Relaxed surfaces of Y4Ge2N (I4/mmm)

Miller indices refer to the conventional cell with roughly a = 4.6 Å, c = 15.3 Å. A slab's termination, or an adsorbate's site, needn't be the most stable one. Unless it was free, the lattice is the bulk crystal's, which may come from another functional.

A (001) slab (8 Ge, 4 N and 16 Y atoms), relaxed in r2SCAN with the first 14 atoms held:
28
Lattice="4.5765 4.5765 0 -4.5765 4.5765 0 0 0 28.0989" pbc="T T F"
Y 0 0 6.479
Y 0 4.577 6.479
Ge -2.288 2.288 6.785
Ge 2.288 2.288 6.785
N 0 0 8.771
N 0 4.577 8.771
Y 0 2.288 8.958
Y -2.288 4.577 8.958
Y 2.288 4.577 8.958
Y 0 6.865 8.958
Ge -2.288 2.288 11.051
Ge 2.288 2.288 11.051
Y 0 0 11.624
Y 0 4.577 11.624
Y -2.221 2.288 13.978
Y 2.225 2.288 13.978
Ge 0.004 0.025 14.544
Ge 0.004 4.552 14.544
Y -2.285 4.577 16.647
Y 2.292 4.577 16.647
Y 0.003 6.865 16.575
Y 0.003 2.288 16.716
N -2.279 6.865 16.832
N 2.285 6.865 16.834
Ge 0.003 4.599 18.813
Ge 0.003 9.131 18.813
Y -2.213 6.865 19.123
Y 2.219 6.865 19.124

A (001) slab (2 Ge, 1 N and 4 Y atoms), relaxed in RPBE:
7
Lattice="4.6208 0 0 0 4.6208 0 0 0 20.5366" pbc="T T F"
Y 0 0 7.825
Ge 2.31 2.31 8.083
N 0 0 10.268
Y 2.31 0 10.268
Y 0 2.31 10.268
Ge 2.31 2.31 12.453
Y 0 0 12.711

A (001) slab with N added as an adsorbate (4 Ge, 3 N and 8 Y atoms), relaxed in RPBE with the first 10 atoms held:
15
Lattice="4.6208 4.6208 0 -4.6208 4.6208 0 0 0 20.5366" pbc="T T F"
Y 0 0 6.575
Y 0 4.621 6.575
Ge -2.31 2.31 6.833
Ge 2.31 2.31 6.833
N 0 0 9.018
Y 0 2.31 9.018
Y -2.31 4.621 9.018
N 0 4.621 9.018
Y 2.31 4.621 9.018
Y 0 6.931 9.018
Ge 2.31 6.701 11.156
Ge 2.31 2.532 11.253
N -2.31 5.114 11.307
Y -4.442 4.615 11.542
Y -0.179 4.615 11.542

A (001) slab with N added as an adsorbate (4 Ge, 3 N and 8 Y atoms), relaxed in RPBE with the first 10 atoms held:
15
Lattice="4.6208 4.6208 0 -4.6208 4.6208 0 0 0 20.5366" pbc="T T F"
Y 0 0 6.575
Y 0 4.621 6.575
Ge -2.31 2.31 6.833
Ge 2.31 2.31 6.833
N 0 0 9.018
Y 0 2.31 9.018
Y -2.31 4.621 9.018
N 0 4.621 9.018
Y 2.31 4.621 9.018
Y 0 6.931 9.018
Ge -2.161 2.311 11.18
Ge 2.161 2.311 11.18
N 0 6.931 11.33
Y 0 4.766 11.539
Y 0 9.095 11.54
